Relaxed point defects in Cd3MgGeS6 (Cc)

Each is one defect in a periodic cell, named by the atoms that it adds and removes. Nearby atoms may have rearranged, and its site needn't be the most stable one. Unless it was free, the lattice is the bulk crystal's, which may come from another functional.

Cd in place of one S atom (Cd19Ge6Mg6S35, charge +1, atomic moments summing to 0.6 μB), relaxed in r2SCAN:
66
Lattice="-6.2484 10.4695 0.0149 -6.2484 -10.4695 0.0149 -4.3159 0 11.7281" pbc="T T T"
Cd -10.214 -2.88 0.035
Cd -3.875 0.595 0.022
S -6.181 1.785 0.016
Cd -5.9 4.394 0.017
S -3.181 -3.334 1.997
S -9.407 0.151 1.972
S -3.184 3.645 2
Cd -6.99 -6.035 2.105
Cd -6.965 7.829 2.221
S -6.218 -8.593 2.308
S -6.252 -1.738 2.309
Cd -6.913 0.766 2.27
S -9.286 3.795 2.419
S -6.242 5.315 2.363
S -9.342 -3.201 2.453
S -3.104 0.283 2.459
Ge -4.153 -1.583 2.933
Ge -10.324 1.935 2.88
Ge -10.372 -5.062 2.961
Mg -9.978 -1.216 4.034
Mg -3.782 2.287 4.033
Mg -9.975 5.762 4.043
S -6.124 -5.371 4.412
S -12.355 -1.863 4.504
S -6.101 1.529 4.528
S -10.234 -5.548 5.118
S -4.049 -2.072 5.093
S -10.258 1.5 5.073
Cd -12.553 2.661 5.11
Cd -7.957 2.802 5.66
S -8.316 5.275 5.846
Cd -6.001 6.379 5.789
Cd -8.067 9.624 5.757
S -8.439 -8.813 5.85
Cd -7.975 -4.31 5.86
S -8.386 -1.8 5.851
Cd -6.081 -0.679 5.909
S -5.312 -3.664 7.843
S -8.333 1.554 7.948
S -5.322 3.366 7.872
Cd -9.073 -7.762 8.093
Cd -9.223 -0.983 8.095
Cd -9.093 6.304 8.078
S -8.282 -5.355 8.157
S -11.375 -3.593 8.204
S -11.587 0.112 8.152
S -8.373 8.785 8.177
S -5.283 -0.303 8.333
Ge -12.319 4.821 8.679
Ge -12.524 -1.81 8.781
Ge -6.264 1.595 8.79
Cd -10.117 3.141 8.977
Mg -12.06 -5.579 9.8
Mg -5.93 -2.41 9.911
S -8.204 5.434 10.33
S -8.263 -1.563 10.364
S -14.553 1.91 10.424
Mg -12.362 0.79 10.488
S -6.24 2.064 10.948
S -12.391 5.556 10.88
S -12.403 -1.639 11.009
Cd -10.264 -9.673 11.633
S -10.442 -5.219 11.623
Cd -8.12 -6.299 11.661
Cd -10.033 -2.744 11.723
S -10.54 8.759 11.704

Cd in place of one S atom (Cd19Ge6Mg6S35, charge -1, atomic moments summing to 0.4 μB), loosely relaxed in r2SCAN:
66
Lattice="-6.2484 10.4695 0.0149 -6.2484 -10.4695 0.0149 -4.3159 0 11.7281" pbc="T T T"
Cd -3.999 -6.306 0.039
Cd -3.851 0.668 0.032
S -6.237 -5.165 0.051
S -6.057 -1.443 1.943
S -3.069 -3.337 1.965
S -9.396 0.093 2.043
Cd -7.034 1.071 2.238
S -6.117 5.179 2.223
Cd -6.813 7.718 2.206
S -6.164 -8.54 2.255
S -8.989 -6.774 2.3
S -9.55 -3.112 2.422
S -9.17 3.658 2.4
S -3.006 0.324 2.463
Ge -4.031 -1.559 2.848
Ge -10.357 1.873 2.944
Ge -10.29 -5.146 2.958
Cd -6.934 -3.597 3.031
Cd -6.603 -6.189 3.658
Mg -10.006 5.609 3.853
Mg -10.012 -1.11 4.196
Mg -3.668 2.3 4.151
S -12.392 -1.926 4.531
S -6.076 1.582 4.515
S -4.137 -2.122 4.992
S -10.363 -5.548 5.137
S -10.199 1.368 5.105
Cd -7.902 -4.5 5.715
Cd -6.09 -0.636 5.84
Cd -8.009 2.692 5.787
S -8.421 5.192 5.767
Cd -6.114 6.321 5.828
Cd -8.123 9.58 5.781
S -8.345 -1.841 5.883
Cd -12.269 2.969 5.914
S -8.395 -8.894 5.953
S -5.352 -3.69 7.837
S -11.622 -0.132 7.878
S -5.326 3.352 7.902
Cd -9.123 -0.738 8.023
Cd -9.133 6.07 8.044
Cd -9.11 -7.86 8.123
S -8.427 -5.328 8.165
S -8.396 1.756 8.172
S -8.436 8.594 8.151
S -11.514 -3.774 8.282
S -5.257 -0.274 8.267
S -11.472 3.19 8.399
Ge -12.569 -1.922 8.754
Ge -6.295 1.586 8.798
Ge -12.583 5.032 8.804
Mg -5.874 -2.277 9.851
Mg -12.152 1.205 9.946
Mg -12.073 -5.766 9.972
S -8.205 -1.479 10.291
S -8.245 5.372 10.328
S -14.496 1.929 10.427
S -12.406 -1.471 10.925
S -6.141 2.044 10.963
S -12.463 5.554 10.961
Cd -10.075 -2.806 11.305
Cd -10.211 4.299 11.543
Cd -14.465 -2.86 11.611
Cd -10.133 -9.673 11.721
S -10.469 1.791 11.699
S -10.502 8.752 11.676

Cd in place of one Ge atom (Cd19Ge5Mg6S36, charge -2), loosely relaxed in r2SCAN:
66
Lattice="-6.2484 10.4695 0.0149 -6.2484 -10.4695 0.0149 -4.3159 0 11.7281" pbc="T T T"
S -3.177 -3.314 2.034
S -9.388 0.146 1.993
S -3.125 3.644 2.019
Cd -6.917 0.836 2.232
Cd -6.924 7.733 2.187
S -6.221 -8.709 2.262
Cd -6.892 -6.182 2.252
S -6.234 -1.683 2.278
S -6.197 5.242 2.345
S -9.362 -3.177 2.422
S -3.137 0.341 2.415
S -9.385 3.796 2.4
Ge -10.343 -5.064 2.943
Ge -4.134 -1.541 2.912
Ge -10.367 1.911 2.889
Mg -9.976 -1.199 4.054
Mg -3.734 2.323 4.077
Mg -9.984 5.759 4.071
S -6.085 -5.442 4.538
S -12.346 -1.957 4.507
S -6.094 1.544 4.538
S -10.22 1.408 5.045
S -10.176 -5.517 5.096
S -3.985 -2.006 5.065
S -8.32 -8.767 5.834
S -8.331 -1.769 5.833
Cd -8.005 2.681 5.839
S -8.335 5.198 5.849
Cd -6.001 6.283 5.849
Cd -7.968 9.663 5.828
Cd -6.007 -0.687 5.949
Cd -12.23 2.817 5.959
Cd -7.844 -4.274 6.052
S -5.358 -3.42 7.741
S -11.601 -0.236 7.846
S -5.399 3.343 7.843
Cd -9.112 -7.706 8.028
Cd -9.118 -0.849 8.074
Cd -9.294 6.137 8.056
S -8.699 -5.242 8.202
S -8.398 1.653 8.183
S -8.436 8.653 8.163
S -11.542 -3.799 8.327
S -11.259 3 8.251
S -5.235 -0.271 8.368
Ge -12.593 -1.953 8.794
Ge -6.293 1.574 8.785
Cd -12.566 4.965 8.795
Mg -12.088 1.277 9.807
Mg -12.155 -5.765 9.908
Mg -5.9 -2.439 9.925
S -14.483 1.958 10.338
S -8.297 5.407 10.328
S -8.269 -1.557 10.371
S -12.42 -1.467 10.956
S -6.157 2.072 10.952
S -12.357 5.719 11.19
Cd -10.122 -9.654 11.603
Cd -8.132 -6.216 11.572
Cd -10.164 -2.703 11.644
Cd -10.257 4.332 11.619
S -10.514 -5.213 11.723
Cd -14.463 -2.865 11.694
Cd -8.208 0.673 11.68
S -10.514 1.79 11.714
S -10.492 8.781 11.711

Cd in place of one Ge atom (Cd19Ge5Mg6S36, charge -1, atomic moments summing to 0.7 μB), loosely relaxed in r2SCAN:
66
Lattice="-6.2484 10.4695 0.0149 -6.2484 -10.4695 0.0149 -4.3159 0 11.7281" pbc="T T T"
S -3.173 -3.316 2.023
S -9.394 0.147 1.983
S -3.142 3.642 2.01
Cd -6.915 -6.178 2.243
Cd -6.92 0.829 2.236
Cd -6.929 7.769 2.206
S -6.218 -8.697 2.266
S -6.236 -1.689 2.293
S -6.216 5.266 2.346
S -9.35 -3.186 2.427
S -3.113 0.322 2.433
S -9.356 3.788 2.437
Ge -10.358 -5.062 2.934
Ge -4.133 -1.551 2.918
Ge -10.364 1.907 2.895
Mg -9.974 -1.203 4.039
Mg -3.723 2.32 4.072
Mg -9.971 5.763 4.063
S -6.08 -5.437 4.524
S -12.345 -1.931 4.514
S -6.086 1.569 4.526
S -10.202 -5.52 5.093
S -3.978 -2.016 5.078
S -10.212 1.405 5.05
S -8.329 -1.746 5.823
Cd -8.002 2.694 5.818
Cd -6.02 6.308 5.834
Cd -7.976 9.691 5.819
S -8.308 -8.729 5.855
Cd -7.896 -4.248 5.908
Cd -6.009 -0.652 5.896
Cd -12.211 2.821 5.913
S -8.342 5.207 5.856
S -5.413 -3.488 7.751
S -11.596 -0.203 7.865
S -5.348 3.341 7.865
Cd -9.087 -7.691 8.062
Cd -9.111 -0.841 8.073
Cd -9.264 6.173 8.056
S -8.671 -5.138 8.155
S -8.351 1.656 8.166
S -11.2 2.999 8.232
S -8.443 8.687 8.164
S -11.581 -3.799 8.322
S -5.224 -0.32 8.336
Ge -12.598 -1.933 8.798
Ge -6.254 1.545 8.782
Cd -12.608 4.85 8.78
Mg -12.182 -5.776 9.932
Mg -12.071 1.258 9.866
Mg -5.944 -2.466 9.96
S -14.468 1.971 10.349
S -8.316 5.409 10.331
S -8.282 -1.564 10.37
S -6.135 2.039 10.947
S -12.434 -1.457 10.96
S -12.394 5.646 11.149
Cd -10.105 -9.677 11.622
Cd -10.25 4.327 11.65
Cd -8.168 -6.249 11.672
S -10.525 -5.21 11.719
Cd -14.468 -2.869 11.707
Cd -10.183 -2.697 11.655
Cd -8.188 0.658 11.698
S -10.49 1.787 11.727
S -10.507 8.76 11.703

Ge in place of one S atom (Cd18Ge7Mg6S35, charge -2), loosely relaxed in r2SCAN:
66
Lattice="-6.2484 10.4695 0.0149 -6.2484 -10.4695 0.0149 -4.3159 0 11.7281" pbc="T T T"
Cd -3.905 0.696 0.015
S -6.205 1.762 0.134
S -3.161 -3.328 2.022
S -9.397 0.127 1.965
S -3.132 3.609 2.038
S -6.224 -8.685 2.228
Cd -6.921 -6.162 2.236
S -6.205 5.276 2.153
Cd -6.92 7.777 2.23
S -6.236 -1.738 2.306
Cd -6.926 0.775 2.328
S -9.365 -3.195 2.438
S -3.098 0.288 2.445
S -9.352 3.769 2.392
Ge -10.39 -5.083 2.885
Ge -4.136 -1.576 2.934
Ge -10.374 1.893 2.867
Mg -9.99 -1.193 4.04
Mg -9.97 5.747 4.042
Mg -3.683 2.287 4.098
S -6.077 -5.416 4.483
S -12.352 -1.913 4.523
S -6.035 1.499 4.582
S -10.205 1.385 5.01
S -10.253 -5.516 5.063
S -3.98 -2.036 5.09
Cd -7.995 2.685 5.716
S -8.27 5.185 5.746
S -8.239 -8.721 5.838
S -8.358 -1.781 5.828
Cd -7.932 -4.298 5.86
Cd -6.017 6.358 5.9
Cd -7.984 9.704 5.903
Cd -6.017 -0.73 5.974
Cd -12.059 2.943 6.144
S -5.516 -3.471 7.831
S -11.69 -0.166 7.875
S -5.348 3.373 7.869
Cd -9.073 -7.729 8.022
Cd -9.215 -0.875 8.053
S -8.371 1.61 8.066
Cd -9.477 5.514 8.053
S -8.43 8.365 8.061
S -8.501 -5.229 8.183
S -11.399 -3.74 8.336
S -5.161 -0.231 8.367
Ge -11.038 3.292 8.495
Ge -12.623 -1.971 8.767
Ge -6.287 1.593 8.764
Ge -12.572 5.089 8.765
Mg -12.131 -5.708 9.91
Mg -5.944 -2.278 9.931
Mg -12.068 1.225 9.966
S -14.485 1.967 10.34
S -8.318 -1.495 10.365
S -8.196 5.475 10.415
S -12.452 -1.432 10.927
S -6.2 2.08 10.931
S -12.517 5.748 10.982
Cd -10.295 4.299 11.373
Cd -10.157 -9.634 11.578
Cd -8.175 -6.273 11.646
Cd -10.198 -2.671 11.641
S -10.504 -5.188 11.72
Cd -14.484 -2.822 11.722
S -10.527 8.805 11.724

Ge in place of one S atom (Cd18Ge7Mg6S35, charge -1, atomic moments summing to 0.5 μB), loosely relaxed in r2SCAN:
66
Lattice="-6.2484 10.4695 0.0149 -6.2484 -10.4695 0.0149 -4.3159 0 11.7281" pbc="T T T"
S -6.194 1.766 0.084
S -9.401 0.132 1.948
S -3.176 -3.336 2.028
S -3.152 3.612 2.006
S -6.229 -8.69 2.232
Cd -6.94 -6.173 2.236
S -6.218 5.281 2.162
Cd -6.938 7.785 2.226
S -6.242 -1.721 2.303
Cd -6.932 0.794 2.301
S -9.362 -3.202 2.435
S -3.097 0.285 2.44
S -9.344 3.765 2.429
Ge -10.395 -5.086 2.879
Ge -4.142 -1.573 2.932
Ge -10.381 1.887 2.875
Mg -9.979 -1.198 4.035
Mg -3.689 2.288 4.071
Mg -9.996 5.752 4.059
S -6.095 -5.426 4.486
S -12.355 -1.918 4.523
S -6.053 1.533 4.552
S -10.215 1.356 5.012
S -10.27 -5.535 5.054
S -3.991 -2.029 5.094
Cd -8.023 2.674 5.715
S -8.246 -8.711 5.824
Cd -7.975 -4.321 5.825
S -8.356 -1.798 5.835
S -8.325 5.185 5.81
Cd -6.038 6.334 5.849
Cd -7.996 9.717 5.831
Cd -6.04 -0.692 5.916
Cd -12.096 2.916 6.109
S -5.43 -3.552 7.854
S -5.33 3.358 7.858
Cd -9.062 -7.721 8.015
S -11.656 -0.09 7.956
Cd -9.184 -0.857 8.052
S -8.358 1.626 8.07
Cd -9.288 5.951 8.085
S -8.414 8.537 8.104
S -8.488 -5.211 8.182
S -11.44 -3.742 8.287
S -5.201 -0.278 8.332
Ge -10.957 3.315 8.428
Ge -12.581 -1.941 8.768
Ge -6.27 1.577 8.754
Ge -12.582 5.047 8.783
Mg -12.124 -5.729 9.895
Mg -5.939 -2.297 9.932
Mg -12.18 0.976 10.18
S -14.475 1.972 10.342
S -8.305 -1.516 10.357
S -8.219 5.454 10.384
S -6.183 2.072 10.918
S -12.431 -1.506 10.957
S -12.53 5.719 10.983
Cd -10.312 4.311 11.408
Cd -10.152 -9.638 11.59
Cd -8.184 -6.284 11.7
S -10.512 -5.209 11.714
Cd -14.507 -2.843 11.738
Cd -10.129 -2.711 11.677
Cd -8.196 0.675 11.727
S -10.529 8.797 11.716

Ge in place of one Mg atom (Cd18Ge7Mg5S36, charge +2), relaxed in r2SCAN:
66
Lattice="-6.2484 10.4695 0.0149 -6.2484 -10.4695 0.0149 -4.3159 0 11.7281" pbc="T T T"
Cd -3.86 0.503 0.034
Cd -10.039 -2.777 0.123
Cd -5.856 4.139 0.134
S -3.196 -3.368 1.986
S -9.437 0.127 2.015
S -3.274 3.627 1.972
Cd -7.042 -6.273 2.184
Cd -6.962 0.761 2.227
Cd -6.995 7.858 2.208
S -6.267 -8.725 2.268
S -6.253 -1.752 2.294
S -6.257 5.341 2.341
S -9.443 3.791 2.41
S -9.289 -3.242 2.518
S -3.096 0.238 2.482
Ge -4.155 -1.619 2.933
Ge -10.418 1.892 2.905
Ge -10.399 -5.069 2.974
Mg -3.775 2.23 4.022
Mg -9.982 -1.199 4.089
Mg -10.038 5.771 4.057
S -6.169 -5.42 4.422
S -12.371 -1.908 4.516
S -6.134 1.564 4.502
S -10.258 -5.547 5.14
S -4.029 -2.086 5.099
S -10.293 1.439 5.077
Cd -6.108 6.288 5.653
Cd -7.992 -4.261 5.789
Cd -8.066 2.637 5.77
Cd -12.338 2.855 5.797
S -8.357 5.157 5.82
Cd -8.043 9.68 5.777
S -8.398 -8.749 5.854
S -8.333 -1.756 5.871
Cd -6.034 -0.633 5.859
S -5.267 -3.628 7.874
S -11.553 -0.16 7.858
Cd -9.061 6.143 8.031
Cd -9.013 -7.763 8.09
Cd -9.053 -0.771 8.097
S -8.355 -5.258 8.175
S -8.395 1.763 8.193
S -11.499 3.2 8.239
S -5.36 3.537 8.151
S -8.393 8.65 8.158
S -11.423 -3.712 8.292
S -5.19 -0.118 8.27
Ge -12.567 -1.84 8.819
Ge -12.489 5.071 8.779
Ge -6.349 1.619 8.928
Ge -12.037 -5.364 9.749
Mg -5.8 -2.199 9.845
Mg -12.093 1.268 9.87
S -8.203 -1.633 10.325
S -7.955 5.409 10.301
S -14.497 1.869 10.36
S -12.361 -1.438 10.972
S -12.302 5.457 10.958
S -6.171 1.917 11.08
S -10.619 -5.222 11.516
Cd -10.14 -9.752 11.649
Cd -10.099 -2.653 11.668
S -10.465 1.679 11.702
Cd -14.331 4.034 11.664
S -10.432 8.675 11.69

Ge in place of one Cd atom (Cd17Ge7Mg6S36, charge +2), loosely relaxed in r2SCAN:
66
Lattice="-6.2484 10.4695 0.0149 -6.2484 -10.4695 0.0149 -4.3159 0 11.7281" pbc="T T T"
Cd -5.867 -2.627 0.02
Cd -10.05 4.09 0.032
S -6.235 -5.289 0.315
S -3.153 -3.278 1.963
S -9.519 0.207 1.992
S -9.09 -6.701 2.064
S -6.212 -8.439 2.24
Ge -6.883 -6.305 2.24
Cd -6.98 0.815 2.21
S -6.097 5.199 2.227
Cd -6.908 7.73 2.243
S -9.301 -3.109 2.428
S -6.237 -1.68 2.356
S -3.121 0.376 2.42
S -9.248 3.842 2.465
Ge -10.297 -4.959 2.929
Ge -4.111 -1.517 2.912
Ge -10.303 2.011 2.955
Mg -9.914 5.848 4.018
Mg -10.004 -1.171 4.073
Mg -3.755 2.257 4.099
S -6.212 -5.448 4.209
S -12.334 -1.979 4.537
S -6.127 1.562 4.499
S -10.24 -5.57 5.057
S -3.974 -2.059 5.062
S -10.272 1.482 5.09
Cd -8.094 -4.249 5.812
S -8.332 -1.756 5.827
Cd -6.013 -0.654 5.841
S -8.349 5.207 5.841
Cd -7.968 9.622 5.84
S -8.356 -8.8 5.854
Cd -7.966 2.711 5.852
Cd -12.336 2.767 5.894
Cd -6.022 6.295 5.918
S -5.356 -3.656 7.81
S -11.583 -0.19 7.875
S -5.344 3.337 7.893
Cd -9.127 -7.829 8.078
S -8.407 -5.322 8.121
Cd -9.109 -0.852 8.085
Cd -9.12 6.156 8.075
S -8.412 1.669 8.169
S -8.395 8.653 8.195
S -5.244 -0.302 8.301
S -11.492 3.201 8.28
S -11.492 -3.832 8.403
Ge -12.538 -1.948 8.818
Ge -6.308 1.55 8.767
Ge -12.553 5.055 8.753
Mg -5.901 -2.288 9.887
Mg -12.124 1.194 9.899
Mg -12.202 -5.842 9.981
S -8.289 -1.623 10.368
S -14.5 1.944 10.379
S -8.276 5.405 10.368
S -6.163 2.015 10.946
S -12.427 5.539 10.923
S -12.41 -1.461 10.984
Cd -10.162 -9.727 11.505
Cd -10.201 4.254 11.55
Cd -14.475 -2.838 11.689
Cd -8.217 0.604 11.67
S -10.509 1.756 11.706
S -10.526 8.745 11.731

Ge in place of one Cd atom (Cd17Ge7Mg6S36, charge +1, atomic moments summing to 0.7 μB), relaxed in r2SCAN:
66
Lattice="-6.2484 10.4695 0.0149 -6.2484 -10.4695 0.0149 -4.3159 0 11.7281" pbc="T T T"
S -3.158 -3.319 1.999
S -9.514 0.2 1.992
S -9.173 -6.78 2.065
Cd -6.983 0.796 2.212
Cd -6.918 7.723 2.234
S -6.257 -8.428 2.255
Ge -6.886 -6.158 2.252
S -6.232 -1.703 2.297
S -6.123 5.207 2.255
S -9.301 -3.15 2.427
S -3.107 0.338 2.428
S -9.33 3.854 2.453
Ge -10.293 -5.02 2.919
Ge -4.122 -1.545 2.903
Ge -10.359 2.001 2.936
Mg -9.994 -1.185 4.062
Mg -3.729 2.27 4.087
Mg -9.966 5.829 4.083
S -6.113 -5.477 4.527
S -12.341 -1.952 4.517
S -6.114 1.561 4.486
S -10.223 -5.551 5.072
S -3.998 -2.046 5.066
S -10.268 1.458 5.076
Cd -8.018 -4.273 5.841
S -8.342 -1.772 5.835
Cd -6.035 -0.649 5.839
Cd -7.983 2.698 5.817
S -8.332 5.203 5.844
Cd -7.987 9.637 5.819
S -8.345 -8.792 5.867
Cd -12.299 2.776 5.945
Cd -6.016 6.31 5.861
S -5.344 -3.651 7.848
S -5.344 3.323 7.848
S -11.586 -0.166 7.876
Cd -9.122 -7.823 8.09
Cd -9.111 -0.842 8.082
Cd -9.112 6.15 8.075
S -8.407 -5.31 8.173
S -8.412 1.678 8.152
S -8.404 8.658 8.175
S -11.495 -3.801 8.328
S -5.252 -0.304 8.292
S -11.488 3.194 8.349
Ge -12.545 -1.934 8.79
Ge -6.307 1.553 8.758
Ge -12.548 5.059 8.791
Mg -12.177 -5.805 9.901
Mg -5.892 -2.282 9.906
Mg -12.136 1.181 9.929
S -8.271 -1.597 10.364
S -14.507 1.921 10.386
S -8.267 5.407 10.363
S -6.169 2.028 10.929
S -12.405 -1.46 10.959
S -12.407 5.545 10.957
Cd -10.176 -9.688 11.595
Cd -10.18 4.257 11.587
Cd -8.16 -6.349 11.701
S -10.511 -5.261 11.722
Cd -14.457 -2.841 11.701
Cd -10.17 -2.704 11.675
Cd -8.204 0.618 11.69
S -10.504 1.754 11.717
S -10.512 8.757 11.736
